Relaxed point defects in ZrSi2 (Cmcm)

Each is one defect in a periodic cell, named by the atoms that it adds and removes. Nearby atoms may have rearranged, and its site needn't be the most stable one. Unless it was free, the lattice is the bulk crystal's, which may come from another functional.

One interstitial N atom (NSi16Zr8), relaxed in r2SCAN with the lattice free:
25
Lattice="-7.5405 0.0079 -0.0024 -5.6466 -7.4947 3.6274 -22.6016 -14.9541 14.5563" pbc="T T T"
Si -9.375 -3.75 2.711
Si -5.694 -3.762 2.699
Si -7.523 -8.327 4.54
Zr -9.242 -5.957 4.519
Zr -13.354 -5.937 4.514
Si -11.284 -8.311 4.572
N -11.291 -5.345 4.785
Si -11.296 -6.521 6.217
Zr -16.94 -9.164 6.36
Zr -13.179 -9.115 6.353
Si -15.07 -6.812 6.399
Si -13.208 -11.243 8.184
Si -17.057 -11.136 8.235
Si -18.924 -11.211 10.043
Si -22.513 -11.207 10.057
Si -24.471 -15.782 11.76
Si -20.714 -15.84 11.827
Zr -22.598 -13.426 11.814
Zr -18.833 -13.426 11.817
Zr -26.354 -16.577 13.648
Si -24.48 -14.307 13.572
Zr -22.608 -16.636 13.656
Si -28.259 -14.29 13.655
Si -30.149 -18.762 15.466
Si -26.379 -18.758 15.468

Sb in place of one Zr atom (SbSi36Zr17), relaxed in r2SCAN:
54
Lattice="-5.5304 -7.434 0 0 -14.868 0 0 0 10.9996" pbc="T T T"
Si -3.531 -18.483 0.917
Si -1.833 -15.676 0.917
Zr -3.698 -13.309 0.917
Sb 0 -12.812 0.917
Si -1.999 -11.049 0.917
Si -3.697 -8.242 0.917
Si 0 -8.201 0.917
Zr -1.832 -5.875 0.917
Si 0 -3.736 0.917
Si -1.815 -14.17 2.74
Si -3.715 -6.736 2.74
Zr -3.695 -16.444 2.763
Si -3.695 -11.168 2.771
Zr -1.836 -9.01 2.763
Si 0 -6.669 2.753
Si -1.835 -3.734 2.771
Zr 0 -1.61 2.774
Si 0 -11.034 2.935
Si -3.666 -18.607 4.607
Si -1.852 -15.659 4.592
Zr -3.677 -13.314 4.579
Zr 0 -13.31 4.594
Si -1.865 -11.173 4.607
Si -3.678 -8.225 4.592
Si 0 -8.19 4.6
Zr -1.854 -5.88 4.579
Si 0 -3.737 4.589
Zr -3.689 -16.453 6.416
Si -1.85 -14.122 6.416
Si -3.702 -11.155 6.416
Si 0 -11.157 6.416
Zr -1.842 -9.019 6.416
Si -3.68 -6.688 6.416
Si 0 -6.63 6.416
Si -1.829 -3.721 6.416
Zr 0 -1.582 6.416
Si -3.666 -18.607 8.226
Si -1.852 -15.659 8.241
Zr 0 -13.31 8.239
Si -1.865 -11.173 8.226
Si -3.678 -8.225 8.241
Si 0 -8.19 8.232
Si 0 -3.737 8.243
Zr -3.677 -13.314 8.254
Zr -1.854 -5.88 8.254
Si 0 -11.034 9.898
Zr -3.695 -16.444 10.07
Si -1.815 -14.17 10.092
Si -3.695 -11.168 10.062
Zr -1.836 -9.01 10.07
Si -3.715 -6.736 10.092
Si 0 -6.669 10.08
Si -1.835 -3.734 10.062
Zr 0 -1.61 10.058

Sb in place of one Si atom (SbSi35Zr18), relaxed in r2SCAN:
54
Lattice="-5.5304 -7.434 0 0 -14.868 0 0 0 10.9996" pbc="T T T"
Si -3.693 -18.595 0.917
Si -1.834 -15.628 0.917
Zr -3.642 -13.325 0.917
Zr 0 -13.288 0.917
Si -1.837 -11.161 0.917
Si -3.696 -8.194 0.917
Si 0 -8.212 0.917
Zr -1.889 -5.89 0.917
Sb 0 -3.724 0.917
Si 0 -6.684 2.749
Zr -3.688 -16.444 2.752
Si -1.833 -14.107 2.759
Si -3.59 -11.146 2.843
Si 0 -11.145 2.75
Zr -1.843 -9.01 2.752
Si -3.697 -6.673 2.759
Si -1.94 -3.712 2.843
Zr 0 -1.551 2.797
Si -3.712 -18.59 4.609
Si -1.851 -15.631 4.594
Zr -3.686 -13.29 4.586
Zr 0 -13.284 4.592
Si -1.819 -11.156 4.609
Si -3.68 -8.197 4.594
Si 0 -8.2 4.586
Zr -1.845 -5.856 4.586
Si 0 -3.723 4.593
Zr -3.691 -16.445 6.416
Si -1.844 -14.094 6.416
Si -3.687 -11.141 6.416
Si 0 -11.14 6.416
Zr -1.839 -9.011 6.416
Si -3.686 -6.66 6.416
Si 0 -6.664 6.416
Si -1.843 -3.707 6.416
Zr 0 -1.574 6.416
Si -3.712 -18.59 8.223
Si -1.851 -15.631 8.239
Zr -3.686 -13.29 8.247
Zr 0 -13.284 8.241
Si -1.819 -11.156 8.223
Si -3.68 -8.197 8.239
Si 0 -8.2 8.247
Zr -1.845 -5.856 8.247
Si 0 -3.723 8.24
Si -3.59 -11.146 9.99
Si -1.94 -3.712 9.99
Zr 0 -1.551 10.036
Zr -3.688 -16.444 10.081
Si -1.833 -14.107 10.073
Si 0 -11.145 10.083
Zr -1.843 -9.01 10.081
Si -3.697 -6.673 10.073
Si 0 -6.684 10.084

Hf in place of one Zr atom (HfSi36Zr17), relaxed in r2SCAN:
54
Lattice="-5.5304 -7.434 0 0 -14.868 0 0 0 10.9996" pbc="T T T"
Si -3.693 -18.601 0.917
Si -1.838 -15.627 0.917
Zr -3.687 -13.292 0.917
Hf 0 -13.288 0.917
Si -1.837 -11.167 0.917
Si -3.692 -8.193 0.917
Si 0 -8.202 0.917
Zr -1.844 -5.858 0.917
Si 0 -3.725 0.917
Zr -3.685 -16.447 2.748
Si -1.838 -14.092 2.746
Si 0 -11.151 2.743
Si -3.688 -11.145 2.749
Zr -1.845 -9.013 2.748
Si -3.693 -6.658 2.746
Si 0 -6.668 2.75
Si -1.843 -3.711 2.749
Zr 0 -1.576 2.749
Si -3.687 -18.593 4.583
Si -1.842 -15.632 4.581
Zr -3.686 -13.293 4.582
Zr 0 -13.291 4.582
Si -1.844 -11.159 4.583
Si -3.688 -8.198 4.581
Si 0 -8.203 4.582
Zr -1.844 -5.859 4.582
Si 0 -3.725 4.582
Zr -3.686 -16.445 6.416
Si -1.843 -14.101 6.416
Si -3.687 -11.145 6.416
Si 0 -11.144 6.416
Zr -1.844 -9.01 6.416
Si -3.688 -6.667 6.416
Si 0 -6.67 6.416
Si -1.844 -3.711 6.416
Zr 0 -1.576 6.416
Si -3.687 -18.593 8.25
Si -1.842 -15.632 8.252
Zr -3.686 -13.293 8.251
Zr 0 -13.291 8.251
Si -1.844 -11.159 8.25
Si -3.688 -8.198 8.252
Si 0 -8.203 8.251
Zr -1.844 -5.859 8.251
Si 0 -3.725 8.251
Zr -3.685 -16.447 10.085
Si -1.838 -14.092 10.087
Si 0 -11.151 10.09
Si -3.688 -11.145 10.084
Zr -1.845 -9.013 10.085
Si -3.693 -6.658 10.087
Si 0 -6.668 10.083
Si -1.843 -3.711 10.084
Zr 0 -1.576 10.084

Hf in place of one Si atom (HfSi35Zr18), relaxed in r2SCAN:
54
Lattice="-5.5304 -7.434 0 0 -14.868 0 0 0 10.9996" pbc="T T T"
Si -3.597 -18.539 0.917
Si -1.845 -15.578 0.917
Zr -3.685 -13.3 0.917
Zr 0 -13.196 0.917
Si -1.934 -11.105 0.917
Hf 0 -9.094 0.917
Si -3.686 -8.144 0.917
Zr -1.846 -5.866 0.917
Si 0 -3.724 0.917
Si 0 -6.928 2.622
Zr 0 -1.546 2.745
Si -1.835 -14.062 2.758
Si -3.717 -11.148 2.759
Si 0 -11.088 2.835
Si -3.695 -6.628 2.758
Si -1.813 -3.714 2.759
Zr -3.541 -16.408 2.907
Zr -1.99 -8.974 2.907
Si -3.655 -18.585 4.607
Si -1.783 -15.576 4.625
Zr -3.707 -13.306 4.572
Zr 0 -13.236 4.583
Si -1.876 -11.151 4.607
Si 0 -8.175 4.617
Si -3.748 -8.142 4.625
Zr -1.824 -5.872 4.572
Si 0 -3.725 4.587
Zr -3.667 -16.414 6.416
Si -1.835 -14.015 6.416
Si -3.701 -11.156 6.416
Si 0 -11.1 6.416
Zr -1.864 -8.98 6.416
Si -3.695 -6.581 6.416
Si 0 -6.634 6.416
Si -1.829 -3.722 6.416
Zr 0 -1.573 6.416
Si -3.655 -18.585 8.226
Si -1.783 -15.576 8.208
Zr 0 -13.236 8.25
Si -1.876 -11.151 8.226
Si 0 -8.175 8.216
Si -3.748 -8.142 8.208
Si 0 -3.725 8.246
Zr -3.707 -13.306 8.261
Zr -1.824 -5.872 8.261
Zr -3.541 -16.408 9.925
Zr -1.99 -8.974 9.925
Si 0 -11.088 9.998
Si -1.835 -14.062 10.075
Si -3.717 -11.148 10.074
Si -3.695 -6.628 10.075
Si -1.813 -3.714 10.074
Zr 0 -1.546 10.087
Si 0 -6.928 10.21

Ti in place of one Zr atom (Si36TiZr17), relaxed in r2SCAN:
54
Lattice="-5.5304 -7.434 0 0 -14.868 0 0 0 10.9996" pbc="T T T"
Si -3.714 -18.631 0.917
Si -1.822 -15.608 0.917
Zr -3.685 -13.3 0.917
Ti 0 -13.26 0.917
Si -1.816 -11.197 0.917
Si -3.709 -8.174 0.917
Si 0 -8.209 0.917
Zr -1.845 -5.866 0.917
Si 0 -3.732 0.917
Zr -3.684 -16.452 2.74
Si -1.797 -14.059 2.72
Si 0 -11.179 2.722
Si -3.687 -11.149 2.745
Zr -1.847 -9.018 2.74
Si 0 -6.675 2.749
Si -3.733 -6.625 2.72
Si -1.843 -3.715 2.745
Zr 0 -1.578 2.748
Si -3.687 -18.593 4.58
Si -1.84 -15.617 4.568
Zr -3.681 -13.297 4.575
Zr 0 -13.289 4.587
Si -1.844 -11.159 4.58
Si -3.691 -8.183 4.568
Si 0 -8.214 4.579
Zr -1.85 -5.863 4.575
Si 0 -3.729 4.581
Zr -3.681 -16.444 6.416
Si -1.843 -14.104 6.416
Si -3.688 -11.149 6.416
Si 0 -11.143 6.416
Zr -1.85 -9.01 6.416
Si -3.688 -6.67 6.416
Si 0 -6.675 6.416
Si -1.842 -3.715 6.416
Zr 0 -1.576 6.416
Zr 0 -13.289 8.246
Si -3.687 -18.593 8.253
Si -1.84 -15.617 8.265
Zr -3.681 -13.297 8.258
Si -1.844 -11.159 8.253
Si -3.691 -8.183 8.265
Si 0 -8.214 8.254
Zr -1.85 -5.863 8.258
Si 0 -3.729 8.252
Zr -3.684 -16.452 10.093
Si -1.797 -14.059 10.113
Si 0 -11.179 10.111
Si -3.687 -11.149 10.088
Zr -1.847 -9.018 10.093
Si 0 -6.675 10.084
Si -3.733 -6.625 10.113
Si -1.843 -3.715 10.088
Zr 0 -1.578 10.085

Ti in place of one Si atom (Si35TiZr18), relaxed in r2SCAN:
54
Lattice="-5.5304 -7.434 0 0 -14.868 0 0 0 10.9996" pbc="T T T"
Si -3.648 -18.526 0.917
Si -1.847 -15.585 0.917
Zr -3.68 -13.295 0.917
Zr 0 -13.225 0.917
Si -1.883 -11.092 0.917
Ti 0 -9.061 0.917
Si -3.684 -8.151 0.917
Zr -1.85 -5.861 0.917
Si 0 -3.721 0.917
Si 0 -6.951 2.587
Zr 0 -1.544 2.746
Si -1.837 -14.069 2.758
Si -3.709 -11.142 2.752
Si 0 -11.078 2.783
Si -3.694 -6.635 2.758
Si -1.822 -3.708 2.752
Zr -3.577 -16.407 2.868
Zr -1.954 -8.973 2.868
Si -3.661 -18.58 4.598
Si -1.799 -15.588 4.615
Zr -3.706 -13.302 4.565
Zr 0 -13.241 4.582
Si -1.869 -11.146 4.598
Si -3.731 -8.154 4.615
Si 0 -8.166 4.609
Zr -1.824 -5.868 4.565
Si 0 -3.721 4.581
Zr -3.675 -16.413 6.416
Si -1.841 -14.027 6.416
Si -3.696 -11.151 6.416
Si 0 -11.103 6.416
Zr -1.856 -8.979 6.416
Si -3.69 -6.593 6.416
Si 0 -6.633 6.416
Si -1.834 -3.717 6.416
Zr 0 -1.57 6.416
Si -3.661 -18.58 8.235
Si -1.799 -15.588 8.218
Si -1.869 -11.146 8.235
Si -3.731 -8.154 8.218
Si 0 -8.166 8.224
Zr -3.706 -13.302 8.268
Zr 0 -13.241 8.251
Zr -1.824 -5.868 8.268
Si 0 -3.721 8.252
Zr -3.577 -16.407 9.965
Zr -1.954 -8.973 9.965
Si -1.837 -14.069 10.075
Si -3.709 -11.142 10.081
Si 0 -11.078 10.05
Si -3.694 -6.635 10.075
Si -1.822 -3.708 10.081
Zr 0 -1.544 10.086
Si 0 -6.951 10.246

Ir in place of one Zr atom (IrSi36Zr17), relaxed in r2SCAN:
54
Lattice="-5.5304 -7.434 0 0 -14.868 0 0 0 10.9996" pbc="T T T"
Si -3.603 -18.529 0.917
Si -1.806 -15.683 0.917
Zr -3.672 -13.361 0.917
Ir 0 -12.478 0.917
Si -1.927 -11.095 0.917
Si 0 -8.285 0.917
Si -3.725 -8.249 0.917
Zr -1.859 -5.927 0.917
Si 0 -3.78 0.917
Si -1.618 -14.042 2.61
Si -3.913 -6.607 2.61
Si -3.672 -11.194 2.731
Si 0 -6.718 2.738
Si -1.858 -3.76 2.731
Zr -3.682 -16.455 2.755
Si 0 -11.083 2.845
Zr -1.849 -9.021 2.755
Zr 0 -1.642 2.786
Si -1.835 -15.601 4.544
Si -3.695 -8.167 4.544
Si -3.696 -18.607 4.583
Zr -3.656 -13.33 4.554
Zr 0 -13.324 4.62
Si -1.835 -11.173 4.583
Si 0 -8.22 4.602
Zr -1.874 -5.896 4.554
Si 0 -3.764 4.585
Zr -3.671 -16.45 6.416
Si -1.841 -14.144 6.416
Si -3.695 -11.186 6.416
Si 0 -11.155 6.416
Zr -1.86 -9.016 6.416
Si -3.689 -6.71 6.416
Si 0 -6.641 6.416
Si -1.836 -3.752 6.416
Zr 0 -1.601 6.416
Si -3.696 -18.607 8.25
Zr 0 -13.324 8.213
Si -1.835 -11.173 8.25
Si 0 -8.22 8.231
Si 0 -3.764 8.248
Si -1.835 -15.601 8.289
Zr -3.656 -13.33 8.279
Si -3.695 -8.167 8.289
Zr -1.874 -5.896 8.279
Si 0 -11.083 9.988
Zr 0 -1.642 10.047
Zr -3.682 -16.455 10.078
Si -3.672 -11.194 10.102
Zr -1.849 -9.021 10.078
Si 0 -6.718 10.095
Si -1.858 -3.76 10.102
Si -1.618 -14.042 10.223
Si -3.913 -6.607 10.223

Ir in place of one Si atom (IrSi35Zr18), relaxed in r2SCAN:
54
Lattice="-5.5304 -7.434 0 0 -14.868 0 0 0 10.9996" pbc="T T T"
Si -3.701 -18.588 0.917
Si -1.817 -15.718 0.917
Zr -3.664 -13.295 0.917
Zr 0 -13.32 0.917
Si -1.829 -11.154 0.917
Si -3.713 -8.284 0.917
Si 0 -8.155 0.917
Zr -1.866 -5.861 0.917
Ir 0 -3.713 0.917
Si -1.841 -14.132 2.741
Si -3.737 -11.149 2.692
Si 0 -11.15 2.74
Si -3.689 -6.698 2.741
Si 0 -6.602 2.748
Si -1.794 -3.715 2.692
Zr -3.702 -16.432 2.756
Zr -1.828 -8.998 2.756
Zr 0 -1.575 2.792
Si -3.675 -18.582 4.566
Si -1.846 -15.634 4.593
Zr -3.677 -13.301 4.592
Zr 0 -13.294 4.58
Si -1.856 -11.148 4.566
Si -3.684 -8.2 4.593
Si 0 -8.18 4.574
Zr -1.853 -5.867 4.592
Si 0 -3.729 4.593
Zr -3.692 -16.429 6.416
Si -1.837 -14.082 6.416
Si 0 -11.151 6.416
Si -3.692 -11.15 6.416
Zr -1.838 -8.995 6.416
Si 0 -6.657 6.416
Si -3.693 -6.648 6.416
Si -1.838 -3.716 6.416
Zr 0 -1.565 6.416
Si -1.846 -15.634 8.24
Zr -3.677 -13.301 8.241
Si -3.684 -8.2 8.24
Zr -1.853 -5.867 8.241
Si 0 -3.729 8.24
Si -3.675 -18.582 8.267
Zr 0 -13.294 8.253
Si -1.856 -11.148 8.267
Si 0 -8.18 8.259
Zr 0 -1.575 10.041
Zr -3.702 -16.432 10.077
Si -1.841 -14.132 10.092
Si -3.737 -11.149 10.141
Si 0 -11.15 10.093
Zr -1.828 -8.998 10.077
Si -3.689 -6.698 10.092
Si 0 -6.602 10.084
Si -1.794 -3.715 10.141

Cr in place of one Zr atom (CrSi36Zr17, net moment 3.4 μB), relaxed in r2SCAN:
54
Lattice="-5.5304 -7.434 0 0 -14.868 0 0 0 10.9996" pbc="T T T"
Si -3.704 -18.624 0.917
Si -1.818 -15.613 0.917
Zr -3.692 -13.314 0.917
Cr 0 -13.104 0.917
Si -1.827 -11.19 0.917
Si -3.713 -8.179 0.917
Si 0 -8.226 0.917
Zr -1.839 -5.88 0.917
Si 0 -3.737 0.917
Zr -3.69 -16.459 2.739
Si -1.764 -14.049 2.703
Si -3.685 -11.159 2.741
Si 0 -11.172 2.742
Zr -1.841 -9.025 2.739
Si 0 -6.688 2.749
Si -3.766 -6.615 2.703
Si -1.845 -3.724 2.741
Zr 0 -1.585 2.761
Si -3.689 -18.594 4.584
Si -1.842 -15.61 4.563
Zr -3.677 -13.307 4.572
Zr 0 -13.295 4.601
Si -1.842 -11.16 4.584
Si -3.688 -8.176 4.563
Si 0 -8.224 4.585
Zr -1.853 -5.873 4.572
Si 0 -3.729 4.575
Zr -3.679 -16.442 6.416
Si -1.843 -14.109 6.416
Si -3.689 -11.154 6.416
Si 0 -11.145 6.416
Zr -1.852 -9.008 6.416
Si -3.688 -6.675 6.416
Si 0 -6.667 6.416
Si -1.841 -3.72 6.416
Zr 0 -1.573 6.416
Si -3.689 -18.594 8.249
Zr 0 -13.295 8.232
Si -1.842 -11.16 8.249
Si 0 -8.224 8.248
Si -1.842 -15.61 8.27
Zr -3.677 -13.307 8.261
Si -3.688 -8.176 8.27
Zr -1.853 -5.873 8.261
Si 0 -3.729 8.258
Zr -3.69 -16.459 10.094
Si -1.764 -14.049 10.13
Si -3.685 -11.159 10.092
Si 0 -11.172 10.091
Zr -1.841 -9.025 10.094
Si 0 -6.688 10.083
Si -3.766 -6.615 10.13
Si -1.845 -3.724 10.092
Zr 0 -1.585 10.072

Cr in place of one Si atom (CrSi35Zr18, net moment 4.7 μB), relaxed in r2SCAN:
54
Lattice="-5.5304 -7.434 0 0 -14.868 0 0 0 10.9996" pbc="T T T"
Si -3.693 -18.583 0.917
Si -1.795 -15.727 0.917
Zr -3.611 -13.334 0.917
Zr 0 -13.307 0.917
Si -1.837 -11.149 0.917
Si -3.735 -8.293 0.917
Si 0 -8.149 0.917
Zr -1.919 -5.9 0.917
Cr 0 -3.718 0.917
Si -1.829 -14.143 2.745
Si -3.677 -11.15 2.745
Si 0 -11.148 2.749
Si -3.702 -6.709 2.745
Si 0 -6.551 2.722
Si -1.853 -3.716 2.745
Zr -3.702 -16.425 2.755
Zr -1.828 -8.991 2.755
Zr 0 -1.538 2.834
Si -3.677 -18.585 4.566
Si -1.858 -15.641 4.602
Zr -3.674 -13.304 4.592
Zr 0 -13.307 4.582
Si -1.853 -11.151 4.566
Si -3.672 -8.207 4.602
Si 0 -8.158 4.562
Zr -1.857 -5.87 4.592
Si 0 -3.734 4.585
Zr -3.706 -16.435 6.416
Si -1.843 -14.087 6.416
Si -3.68 -11.153 6.416
Si 0 -11.157 6.416
Zr -1.825 -9.001 6.416
Si -3.687 -6.653 6.416
Si 0 -6.652 6.416
Si -1.85 -3.719 6.416
Zr 0 -1.58 6.416
Si -1.858 -15.641 8.23
Zr -3.674 -13.304 8.241
Si -3.672 -8.207 8.23
Zr -1.857 -5.87 8.241
Si 0 -3.734 8.248
Si -3.677 -18.585 8.267
Zr 0 -13.307 8.251
Si -1.853 -11.151 8.267
Si 0 -8.158 8.271
Zr 0 -1.538 9.998
Zr -3.702 -16.425 10.078
Si -1.829 -14.143 10.088
Si -3.677 -11.15 10.088
Si 0 -11.148 10.084
Zr -1.828 -8.991 10.078
Si -3.702 -6.709 10.088
Si 0 -6.551 10.11
Si -1.853 -3.716 10.088

P in place of one Zr atom (PSi36Zr17), relaxed in r2SCAN:
54
Lattice="-5.5304 -7.434 0 0 -14.868 0 0 0 10.9996" pbc="T T T"
Si -3.599 -18.558 0.917
Si -1.821 -15.625 0.917
Zr -3.701 -13.327 0.917
P 0 -12.487 0.917
Si -1.931 -11.124 0.917
Si -3.709 -8.191 0.917
Si 0 -8.237 0.917
Zr -1.83 -5.893 0.917
Si 0 -3.747 0.917
Si -1.754 -14.103 2.708
Si -3.776 -6.669 2.708
Si 0 -6.7 2.75
Zr -3.688 -16.459 2.751
Si -3.696 -11.18 2.767
Si 0 -11.109 2.847
Zr -1.842 -9.025 2.751
Si -1.835 -3.746 2.767
Zr 0 -1.601 2.765
Si -3.668 -18.618 4.597
Si -1.851 -15.629 4.569
Zr -3.68 -13.329 4.573
Zr 0 -13.314 4.615
Si -1.862 -11.184 4.597
Si -3.679 -8.195 4.569
Si 0 -8.224 4.594
Zr -1.85 -5.895 4.573
Si 0 -3.742 4.587
Zr -3.68 -16.463 6.416
Si -1.858 -14.129 6.416
Si -3.704 -11.167 6.416
Si 0 -11.163 6.416
Zr -1.85 -9.029 6.416
Si -3.672 -6.695 6.416
Si 0 -6.66 6.416
Si -1.827 -3.733 6.416
Zr 0 -1.58 6.416
Si -3.668 -18.618 8.236
Zr 0 -13.314 8.218
Si -1.862 -11.184 8.236
Si 0 -8.224 8.239
Si 0 -3.742 8.246
Si -1.851 -15.629 8.264
Zr -3.68 -13.329 8.26
Si -3.679 -8.195 8.264
Zr -1.85 -5.895 8.26
Si 0 -11.109 9.986
Zr -3.688 -16.459 10.081
Si -1.754 -14.103 10.125
Si -3.696 -11.18 10.066
Zr -1.842 -9.025 10.081
Si -3.776 -6.669 10.125
Si 0 -6.7 10.083
Si -1.835 -3.746 10.066
Zr 0 -1.601 10.068

P in place of one Si atom (PSi35Zr18), relaxed in r2SCAN:
54
Lattice="-5.5304 -7.434 0 0 -14.868 0 0 0 10.9996" pbc="T T T"
Si -3.7 -18.605 0.917
Si -1.839 -15.643 0.917
Zr -3.693 -13.29 0.917
Zr 0 -13.309 0.917
Si -1.831 -11.171 0.917
Si -3.691 -8.209 0.917
P 0 -8.13 0.917
Zr -1.838 -5.856 0.917
Si 0 -3.724 0.917
Zr -3.713 -16.45 2.721
Si -1.843 -14.11 2.749
Si 0 -11.16 2.746
Si -3.682 -11.143 2.749
Zr -1.817 -9.016 2.721
Si -3.687 -6.676 2.749
Si -1.849 -3.709 2.749
Si 0 -6.606 2.763
Zr 0 -1.585 2.753
Si -3.692 -18.59 4.58
Si -1.852 -15.643 4.578
Zr -3.681 -13.288 4.583
Zr 0 -13.295 4.581
Si -1.839 -11.156 4.58
Si -3.679 -8.209 4.578
Si 0 -8.189 4.575
Zr -1.849 -5.854 4.583
Si 0 -3.727 4.582
Zr -3.692 -16.447 6.416
Si -1.844 -14.114 6.416
Si -3.685 -11.144 6.416
Si 0 -11.147 6.416
Zr -1.838 -9.013 6.416
Si -3.687 -6.68 6.416
Si 0 -6.661 6.416
Si -1.846 -3.71 6.416
Zr 0 -1.581 6.416
Si -3.692 -18.59 8.253
Si -1.852 -15.643 8.255
Zr -3.681 -13.288 8.25
Zr 0 -13.295 8.252
Si -1.839 -11.156 8.253
Si -3.679 -8.209 8.255
Si 0 -8.189 8.258
Zr -1.849 -5.854 8.25
Si 0 -3.727 8.25
Zr -3.713 -16.45 10.112
Si -1.843 -14.11 10.084
Si 0 -11.16 10.087
Si -3.682 -11.143 10.084
Zr -1.817 -9.016 10.112
Si -3.687 -6.676 10.084
Si 0 -6.606 10.07
Si -1.849 -3.709 10.084
Zr 0 -1.585 10.08

Fe in place of one Zr atom (FeSi36Zr17, net moment 3.2 μB), relaxed in r2SCAN:
54
Lattice="-5.5304 -7.434 0 0 -14.868 0 0 0 10.9996" pbc="T T T"
Si -3.695 -18.607 0.917
Si -1.813 -15.639 0.917
Zr -3.678 -13.321 0.917
Fe 0 -12.884 0.917
Si -1.835 -11.172 0.917
Si -3.718 -8.205 0.917
Si 0 -8.23 0.917
Zr -1.852 -5.887 0.917
Si 0 -3.746 0.917
Zr -3.687 -16.465 2.738
Si -1.729 -14.051 2.677
Si -3.682 -11.165 2.742
Si 0 -11.159 2.74
Zr -1.843 -9.031 2.738
Si 0 -6.69 2.747
Si -3.801 -6.617 2.677
Si -1.848 -3.731 2.742
Zr 0 -1.603 2.77
Si -3.686 -18.597 4.584
Si -1.842 -15.608 4.557
Zr -3.669 -13.315 4.566
Zr 0 -13.299 4.591
Si -1.845 -11.163 4.584
Si -3.689 -8.174 4.557
Si 0 -8.222 4.586
Zr -1.862 -5.881 4.566
Si 0 -3.738 4.574
Zr -3.677 -16.446 6.416
Si -1.842 -14.118 6.416
Si -3.689 -11.16 6.416
Si 0 -11.149 6.416
Zr -1.853 -9.012 6.416
Si -3.689 -6.684 6.416
Si 0 -6.661 6.416
Si -1.842 -3.726 6.416
Zr 0 -1.581 6.416
Si -3.686 -18.597 8.249
Zr 0 -13.299 8.242
Si -1.845 -11.163 8.249
Si 0 -8.222 8.247
Si -1.842 -15.608 8.276
Zr -3.669 -13.315 8.267
Si -3.689 -8.174 8.276
Zr -1.862 -5.881 8.267
Si 0 -3.738 8.258
Zr -3.687 -16.465 10.095
Si -3.682 -11.165 10.091
Si 0 -11.159 10.093
Zr -1.843 -9.031 10.095
Si 0 -6.69 10.086
Si -1.848 -3.731 10.091
Zr 0 -1.603 10.063
Si -1.729 -14.051 10.156
Si -3.801 -6.617 10.156

Fe in place of one Si atom (FeSi35Zr18, net moment 3.6 μB), relaxed in r2SCAN:
54
Lattice="-5.5304 -7.434 0 0 -14.868 0 0 0 10.9996" pbc="T T T"
Si -3.702 -18.527 0.917
Si -1.86 -15.608 0.917
Zr -3.677 -13.287 0.917
Zr 0 -13.261 0.917
Si -1.829 -11.093 0.917
Fe 0 -8.788 0.917
Si -3.671 -8.174 0.917
Zr -1.854 -5.853 0.917
Si 0 -3.717 0.917
Si 0 -6.917 2.588
Si -3.7 -11.138 2.748
Si 0 -11.084 2.729
Si -1.831 -3.704 2.748
Zr 0 -1.544 2.748
Zr -3.619 -16.417 2.824
Si -1.836 -14.075 2.755
Zr -1.911 -8.983 2.824
Si -3.695 -6.641 2.755
Si -3.67 -18.58 4.59
Si -1.816 -15.602 4.605
Zr -3.709 -13.304 4.559
Zr 0 -13.268 4.589
Si -1.86 -11.146 4.59
Si -3.715 -8.168 4.605
Si 0 -8.176 4.591
Zr -1.822 -5.87 4.559
Si 0 -3.719 4.575
Zr -3.683 -16.421 6.416
Si -1.855 -14.043 6.416
Si -3.694 -11.151 6.416
Si 0 -11.122 6.416
Zr -1.848 -8.987 6.416
Si 0 -6.655 6.416
Si -3.676 -6.609 6.416
Si -1.836 -3.717 6.416
Zr 0 -1.564 6.416
Si -3.67 -18.58 8.243
Si -1.816 -15.602 8.228
Zr 0 -13.268 8.243
Si -1.86 -11.146 8.243
Si -3.715 -8.168 8.228
Si 0 -8.176 8.241
Zr -3.709 -13.304 8.274
Zr -1.822 -5.87 8.274
Si 0 -3.719 8.258
Zr -3.619 -16.417 10.009
Zr -1.911 -8.983 10.009
Si -1.836 -14.075 10.078
Si -3.7 -11.138 10.085
Si 0 -11.084 10.104
Si -3.695 -6.641 10.078
Si -1.831 -3.704 10.085
Zr 0 -1.544 10.085
Si 0 -6.917 10.244

Sn in place of one Zr atom (Si36SnZr17), relaxed in r2SCAN:
54
Lattice="-5.5304 -7.434 0 0 -14.868 0 0 0 10.9996" pbc="T T T"
Si -3.572 -18.505 0.917
Si -1.834 -15.686 0.917
Zr -3.699 -13.301 0.917
Sn 0 -12.97 0.917
Si -1.958 -11.071 0.917
Si -3.697 -8.252 0.917
Si 0 -8.204 0.917
Zr -1.832 -5.867 0.917
Si 0 -3.727 0.917
Si -1.814 -14.162 2.738
Si -3.717 -6.728 2.738
Zr -3.698 -16.442 2.758
Si -3.689 -11.158 2.762
Zr -1.833 -9.008 2.758
Si 0 -6.668 2.752
Si -1.841 -3.724 2.762
Zr 0 -1.607 2.781
Si 0 -11.055 2.891
Si -3.674 -18.597 4.601
Si -1.854 -15.653 4.592
Zr -3.675 -13.311 4.578
Zr 0 -13.305 4.592
Si -1.857 -11.163 4.601
Si -3.677 -8.219 4.592
Si 0 -8.19 4.6
Zr -1.855 -5.877 4.578
Si 0 -3.73 4.58
Zr -3.688 -16.443 6.416
Si -1.847 -14.116 6.416
Si -3.69 -11.153 6.416
Si 0 -11.149 6.416
Zr -1.842 -9.009 6.416
Si -3.683 -6.682 6.416
Si 0 -6.625 6.416
Si -1.84 -3.719 6.416
Zr 0 -1.577 6.416
Si -3.674 -18.597 8.232
Si -1.854 -15.653 8.241
Zr 0 -13.305 8.24
Si -1.857 -11.163 8.232
Si -3.677 -8.219 8.241
Si 0 -8.19 8.233
Zr -3.675 -13.311 8.255
Zr -1.855 -5.877 8.255
Si 0 -3.73 8.252
Si 0 -11.055 9.942
Zr -3.698 -16.442 10.075
Si -1.814 -14.162 10.095
Si -3.689 -11.158 10.071
Zr -1.833 -9.008 10.075
Si -3.717 -6.728 10.095
Si 0 -6.668 10.081
Si -1.841 -3.724 10.071
Zr 0 -1.607 10.052
